Relaxed structures: Pb(001) on HfO2(101) (tetragonal zirconia structure)

The metal film is strained to fit the substrate, and the learned potential PET-MAD placed it. DFT then relaxed the substrate's upper half and the film's two nearest planes, with the rest of the film rigid.

The substrate's slab alone (36 Hf and 72 O atoms), relaxed in r2SCAN+rVV10:
108
Lattice="-6.2853 3.5686 0 -6.2853 -17.843 0 0 0 28.644" pbc="T T F"
O -7.322 -16.245 5.5
O -7.322 -12.677 5.5
O -7.322 -9.108 5.5
O -7.322 -5.54 5.5
O -7.322 -1.971 5.5
O -1.037 -1.971 5.5
O -10.786 -14.319 5.749
O -10.786 -10.75 5.749
O -4.501 -10.75 5.749
O -4.501 -7.182 5.749
O -4.501 -3.613 5.749
O -4.501 -0.045 5.749
Hf -8.534 -14.212 6.448
Hf -11.754 -12.555 6.359
Hf -5.469 -12.555 6.359
Hf -8.534 -10.643 6.448
Hf -5.469 -8.986 6.359
Hf -8.534 -7.074 6.448
Hf -5.469 -5.418 6.359
Hf -8.534 -3.506 6.448
Hf -2.248 -3.506 6.448
Hf -5.469 -1.849 6.359
Hf -2.248 0.063 6.448
Hf -5.469 1.719 6.359
O -9.366 -16.053 7.045
O -9.366 -12.484 7.045
O -9.366 -8.916 7.045
O -9.366 -5.347 7.045
O -3.081 -5.347 7.045
O -3.081 -1.778 7.045
O -6.664 -14.399 7.266
O -6.664 -10.83 7.266
O -6.664 -7.262 7.266
O -6.664 -3.693 7.266
O -6.664 -0.125 7.266
O -0.379 -0.125 7.266
O -11.522 -12.607 8.417
O -5.237 -12.607 8.417
O -5.237 -9.038 8.417
O -5.237 -5.47 8.417
O -5.237 -1.901 8.417
O -5.237 1.667 8.417
O -8.788 -14.274 8.719
O -8.788 -10.706 8.719
O -8.788 -7.137 8.719
O -8.788 -3.569 8.719
O -2.503 -3.569 8.719
O -2.503 0 8.719
Hf -6.492 -14.274 9.303
Hf -9.635 -12.49 9.303
Hf -6.492 -10.706 9.303
Hf -9.635 -8.921 9.303
Hf -3.349 -8.921 9.303
Hf -6.492 -7.137 9.303
Hf -3.349 -5.353 9.303
Hf -6.492 -3.569 9.303
Hf -3.35 -1.784 9.303
Hf -6.492 0 9.303
Hf -0.207 0 9.303
Hf -3.35 1.784 9.303
O -7.379 -16.07 9.906
O -7.378 -12.497 9.901
O -7.376 -8.929 9.906
O -7.375 -5.358 9.908
O -7.378 -1.793 9.906
O -1.092 -1.792 9.902
O -10.895 -14.382 10.181
O -10.897 -10.815 10.182
O -4.611 -10.813 10.185
O -4.61 -7.246 10.185
O -4.609 -3.674 10.183
O -4.609 -0.109 10.185
O -9.49 -12.593 11.34
O -9.488 -9.034 11.341
O -3.199 -9.03 11.345
O -3.2 -5.455 11.342
O -3.195 -1.889 11.345
O -3.202 1.686 11.345
O -6.761 -14.284 11.549
O -6.762 -10.718 11.568
O -6.758 -7.144 11.561
O -6.749 -3.574 11.561
O -6.753 -0.006 11.553
O -0.465 -0.013 11.555
Hf -7.606 -16.033 12.147
Hf -7.604 -5.313 12.147
Hf -1.316 -1.751 12.15
Hf -7.611 -1.747 12.149
Hf -10.668 -14.329 12.244
Hf -7.615 -12.464 12.159
Hf -10.676 -10.767 12.244
Hf -4.393 -10.769 12.247
Hf -7.616 -8.887 12.154
Hf -4.389 -7.201 12.246
Hf -4.384 -3.625 12.245
Hf -4.386 -0.057 12.245
O -11.644 -12.536 12.86
O -5.356 -12.54 12.863
O -5.35 -8.966 12.864
O -5.349 -5.398 12.862
O -5.345 -1.824 12.864
O -5.352 1.74 12.865
O -8.795 -14.39 13.087
O -8.813 -10.855 13.093
O -8.807 -7.294 13.091
O -8.801 -3.709 13.085
O -2.507 -3.706 13.089
O -2.509 -0.125 13.082

The strained film alone (40 Pb atoms), relaxed in r2SCAN+rVV10:
40
Lattice="-6.2853 3.5686 0 -6.2853 -17.843 0 0 0 28.644" pbc="T T F"
Pb -6.404 -2.897 15.722
Pb -5.713 -15.878 15.766
Pb -8.694 -14.249 15.818
Pb -7.011 -11.195 15.769
Pb -10.169 -9.408 15.766
Pb -5.114 -7.703 15.754
Pb -8.008 -5.993 15.77
Pb -3.14 -4.678 15.755
Pb -1.321 -1.58 15.769
Pb -4.529 0.329 15.762
Pb -11.366 -14.934 17.849
Pb -4.407 -10.3 17.828
Pb -7.613 -8.627 17.862
Pb -2.573 -7.172 17.925
Pb -5.601 -5.252 17.943
Pb -3.854 -2.151 17.9
Pb -6.956 -0.422 17.948
Pb -1.977 0.974 17.876
Pb -6.311 -13.525 18.02
Pb -9.484 -11.821 17.963
Pb -5.703 -16.069 20.424
Pb -8.846 -14.284 20.424
Pb -6.96 -11.072 20.424
Pb -10.103 -9.288 20.424
Pb -5.075 -7.861 20.424
Pb -8.217 -6.076 20.424
Pb -3.189 -4.649 20.424
Pb -6.332 -2.865 20.424
Pb -1.304 -1.437 20.424
Pb -4.446 0.347 20.424
Pb -6.332 -13.57 22.901
Pb -9.475 -11.786 22.901
Pb -4.446 -10.359 22.901
Pb -7.589 -8.574 22.901
Pb -2.561 -7.147 22.901
Pb -5.703 -5.363 22.901
Pb -3.818 -2.151 22.901
Pb -6.96 -0.367 22.901
Pb -1.932 1.061 22.901
Pb -5.075 2.845 22.901

The substrate's slab alone (36 Hf and 72 O atoms), relaxed in r2SCAN+rVV10:
108
Lattice="-6.2853 3.5686 0 -6.2853 -17.843 0 0 0 28.644" pbc="T T F"
O -7.322 -16.245 5.5
O -7.322 -12.677 5.5
O -7.322 -9.108 5.5
O -7.322 -5.54 5.5
O -7.322 -1.971 5.5
O -1.037 -1.971 5.5
O -10.786 -14.319 5.749
O -10.786 -10.75 5.749
O -4.501 -10.75 5.749
O -4.501 -7.182 5.749
O -4.501 -3.613 5.749
O -4.501 -0.045 5.749
Hf -8.534 -14.212 6.448
Hf -11.754 -12.555 6.359
Hf -5.469 -12.555 6.359
Hf -8.534 -10.643 6.448
Hf -5.469 -8.986 6.359
Hf -8.534 -7.074 6.448
Hf -5.469 -5.418 6.359
Hf -8.534 -3.506 6.448
Hf -2.248 -3.506 6.448
Hf -5.469 -1.849 6.359
Hf -2.248 0.063 6.448
Hf -5.469 1.719 6.359
O -9.366 -16.053 7.045
O -9.366 -12.484 7.045
O -9.366 -8.916 7.045
O -9.366 -5.347 7.045
O -3.081 -5.347 7.045
O -3.081 -1.778 7.045
O -6.664 -14.399 7.266
O -6.664 -10.83 7.266
O -6.664 -7.262 7.266
O -6.664 -3.693 7.266
O -6.664 -0.125 7.266
O -0.379 -0.125 7.266
O -11.522 -12.607 8.417
O -5.237 -12.607 8.417
O -5.237 -9.038 8.417
O -5.237 -5.47 8.417
O -5.237 -1.901 8.417
O -5.237 1.667 8.417
O -8.788 -14.274 8.719
O -8.788 -10.706 8.719
O -8.788 -7.137 8.719
O -8.788 -3.569 8.719
O -2.503 -3.569 8.719
O -2.503 0 8.719
Hf -6.492 -14.274 9.303
Hf -9.635 -12.49 9.303
Hf -6.492 -10.706 9.303
Hf -9.635 -8.921 9.303
Hf -3.349 -8.921 9.303
Hf -6.492 -7.137 9.303
Hf -3.349 -5.353 9.303
Hf -6.492 -3.569 9.303
Hf -3.35 -1.784 9.303
Hf -6.492 0 9.303
Hf -0.207 0 9.303
Hf -3.35 1.784 9.303
O -7.376 -16.063 9.901
O -7.376 -12.494 9.901
O -7.376 -8.926 9.901
O -7.376 -5.357 9.901
O -7.376 -1.789 9.901
O -1.091 -1.789 9.901
O -10.897 -14.391 10.186
O -10.897 -10.822 10.186
O -4.611 -10.822 10.186
O -4.611 -7.254 10.186
O -4.611 -3.685 10.186
O -4.611 -0.117 10.186
O -9.482 -12.612 11.343
O -9.482 -9.043 11.343
O -3.196 -9.044 11.343
O -3.196 -5.475 11.343
O -3.196 -1.906 11.343
O -3.196 1.662 11.343
O -6.76 -14.275 11.559
O -6.76 -10.707 11.559
O -6.76 -7.138 11.559
O -6.76 -3.57 11.559
O -6.76 -0.001 11.559
O -0.474 -0.001 11.559
Hf -7.607 -16.009 12.152
Hf -10.673 -14.337 12.246
Hf -7.607 -12.44 12.152
Hf -10.673 -10.768 12.246
Hf -4.387 -10.768 12.246
Hf -7.607 -8.871 12.152
Hf -4.387 -7.2 12.246
Hf -7.607 -5.303 12.152
Hf -4.387 -3.631 12.246
Hf -7.607 -1.734 12.152
Hf -1.322 -1.734 12.152
Hf -4.387 -0.062 12.246
O -11.638 -12.535 12.861
O -5.352 -12.535 12.861
O -5.352 -8.967 12.861
O -5.352 -5.398 12.861
O -5.352 -1.83 12.861
O -5.352 1.739 12.861
O -8.81 -14.448 13.096
O -8.81 -10.879 13.096
O -8.81 -7.31 13.096
O -8.81 -3.742 13.096
O -2.524 -3.742 13.096
O -2.524 -0.173 13.096

The strained film alone (40 Pb atoms), relaxed in r2SCAN+rVV10:
40
Lattice="-6.2853 3.5686 0 -6.2853 -17.843 0 0 0 28.644" pbc="T T F"
Pb -5.774 -16.053 15.696
Pb -8.917 -14.269 15.696
Pb -7.032 -11.057 15.696
Pb -10.174 -9.273 15.696
Pb -5.146 -7.845 15.696
Pb -8.289 -6.061 15.696
Pb -3.26 -4.633 15.696
Pb -6.403 -2.849 15.696
Pb -1.375 -1.422 15.696
Pb -4.518 0.363 15.696
Pb -6.403 -13.556 17.847
Pb -9.546 -11.771 17.847
Pb -4.517 -10.344 17.847
Pb -7.66 -8.559 17.847
Pb -2.632 -7.132 17.847
Pb -5.774 -5.348 17.847
Pb -3.889 -2.136 17.847
Pb -7.031 -0.352 17.847
Pb -2.003 1.076 17.847
Pb -5.146 2.86 17.847
Pb -5.774 -16.051 20.349
Pb -8.916 -14.267 20.349
Pb -7.031 -11.055 20.349
Pb -10.173 -9.271 20.349
Pb -5.145 -7.843 20.349
Pb -8.288 -6.059 20.349
Pb -3.26 -4.631 20.349
Pb -6.402 -2.847 20.349
Pb -1.374 -1.42 20.349
Pb -4.517 0.365 20.349
Pb -6.402 -13.553 22.826
Pb -9.545 -11.769 22.826
Pb -4.517 -10.341 22.826
Pb -7.659 -8.557 22.826
Pb -2.631 -7.13 22.826
Pb -5.774 -5.345 22.826
Pb -3.888 -2.133 22.826
Pb -7.031 -0.349 22.826
Pb -2.002 1.078 22.826
Pb -5.145 2.863 22.826
